Relaxed structures from a DFT study of P at the Σ7 (321)[-111] symmetric tilt grain boundary in fcc Rh

They can include metastable forms and reference structures, such as a clean host or a free molecule. Learned potentials proposed many of the starting structures, and made any amorphous part.

A bicrystal and its third vector (PRh144), relaxed in r2SCAN:
145
Lattice="8.7771 -4.1051 -0.0104 2.1943 8.2103 -0.0072 -0.0352 -0.0124 25.0037" pbc="T T T"
Rh 4.86 -0.434 0.533
Rh 2.668 3.668 0.524
Rh 9.249 3.671 0.523
Rh 9.441 1.183 0.835
Rh 7.245 5.291 0.844
Rh 2.856 1.182 0.852
Rh 9.32 -1.681 1.363
Rh 7.123 2.424 1.376
Rh 4.93 6.528 1.378
Rh 0.519 -0.159 1.908
Rh 7.099 -0.155 1.893
Rh 4.906 3.947 1.903
Rh 7.139 -2.777 2.43
Rh 4.944 1.329 2.436
Rh 2.751 5.431 2.428
Rh 2.736 2.771 2.948
Rh 9.32 2.768 2.945
Rh 4.931 -1.331 2.958
Rh 2.734 0.135 3.416
Rh 9.316 0.135 3.397
Rh 7.12 4.243 3.403
Rh 0.553 1.611 3.927
Rh 7.134 1.611 3.937
Rh 4.941 5.714 3.938
Rh 7.136 -1.025 4.435
Rh 4.94 3.076 4.446
Rh 2.747 7.18 4.443
Rh 9.33 4.546 4.941
Rh 4.943 0.433 4.981
Rh 2.751 4.534 4.971
Rh 4.943 -2.21 5.479
Rh 2.747 1.89 5.474
Rh 9.331 1.89 5.451
Rh 9.322 -0.745 5.943
Rh 7.126 3.37 5.947
Rh 2.741 -0.745 5.961
Rh 0.558 0.732 6.477
Rh 7.138 0.741 6.492
Rh 4.946 4.843 6.499
Rh 7.128 -1.892 6.985
Rh 4.936 2.21 6.986
Rh 2.739 6.309 6.976
Rh 9.324 3.687 7.421
Rh 4.935 -0.434 7.488
Rh 2.74 3.66 7.476
Rh 2.743 1.021 8.01
Rh 9.331 1.019 7.971
Rh 7.13 5.132 8.009
Rh 9.333 -1.624 8.488
Rh 7.125 2.503 8.492
Rh 4.939 6.598 8.515
Rh 0.568 -0.134 9.014
Rh 7.143 -0.14 9.025
Rh 4.951 3.963 9.052
Rh 7.14 -2.776 9.505
Rh 4.946 1.327 9.51
Rh 2.775 5.408 9.493
Rh 9.306 2.815 9.932
Rh 4.925 -1.321 10.031
Rh 2.741 2.763 10.028
Rh 9.339 0.118 10.569
Rh 2.777 0.164 10.581
Rh 7.132 4.283 10.582
Rh 0.563 1.658 11.094
Rh 7.112 1.675 11.073
Rh 4.963 5.791 11.093
Rh 2.706 7.089 11.535
Rh 6.985 -1.199 11.601
Rh 4.831 2.899 11.621
Rh 5.005 0.417 11.977
P 9.457 1.945 11.995
Rh 2.854 4.504 11.963
Rh 9.376 4.568 11.962
Rh 8.169 0.332 13.079
Rh 1.68 0.44 13.067
Rh 6.023 4.529 13.053
Rh 3.69 -1.175 13.394
Rh 1.516 2.925 13.408
Rh 8.067 3 13.485
Rh 5.998 -2.451 13.899
Rh 3.822 1.658 13.897
Rh 1.666 5.7 14.007
Rh 5.974 0.132 14.482
Rh 3.808 4.23 14.455
Rh 10.395 4.255 14.455
Rh 8.165 -1.365 14.996
Rh 5.961 2.753 14.988
Rh 3.786 6.878 14.979
Rh 1.596 1.301 15.51
Rh 8.149 1.287 15.528
Rh 5.982 5.414 15.487
Rh 3.78 -0.161 15.975
Rh 1.579 3.924 15.992
Rh 8.175 3.95 15.985
Rh 5.966 -1.637 16.501
Rh 3.77 2.47 16.505
Rh 10.35 2.473 16.493
Rh 8.164 -3.111 17.023
Rh 5.962 1.005 17.013
Rh 3.775 5.111 16.996
Rh 1.579 -0.458 17.538
Rh 8.16 -0.464 17.53
Rh 5.966 3.653 17.524
Rh 1.579 2.182 18.036
Rh 8.163 2.19 18.034
Rh 5.967 6.292 18.022
Rh 3.781 0.715 18.519
Rh 1.591 4.822 18.514
Rh 8.171 4.824 18.518
Rh 5.962 -0.764 19.058
Rh 3.771 3.342 19.054
Rh 10.353 3.339 19.051
Rh 8.168 -2.239 19.529
Rh 5.974 1.872 19.533
Rh 3.781 5.975 19.533
Rh 1.583 0.406 20.047
Rh 8.167 0.411 20.027
Rh 5.974 4.516 20.032
Rh 3.776 -1.053 20.567
Rh 1.583 3.053 20.561
Rh 8.165 3.055 20.564
Rh 5.97 -2.516 21.077
Rh 3.777 1.589 21.071
Rh 1.583 5.692 21.068
Rh 5.958 0.114 21.601
Rh 3.764 4.217 21.593
Rh 10.345 4.218 21.604
Rh 8.156 -1.356 22.046
Rh 5.961 2.75 22.054
Rh 3.766 6.852 22.056
Rh 1.585 1.304 22.585
Rh 8.169 1.307 22.567
Rh 5.973 5.411 22.577
Rh 3.742 -0.178 23.104
Rh 1.547 3.926 23.1
Rh 8.129 3.928 23.102
Rh 5.959 -1.702 23.636
Rh 3.764 2.4 23.634
Rh 10.347 2.399 23.619
Rh 8.274 -2.947 24.147
Rh 6.078 1.159 24.158
Rh 3.883 5.261 24.155
Rh 1.503 -0.462 24.485
Rh 8.084 -0.458 24.468
Rh 5.889 3.646 24.478
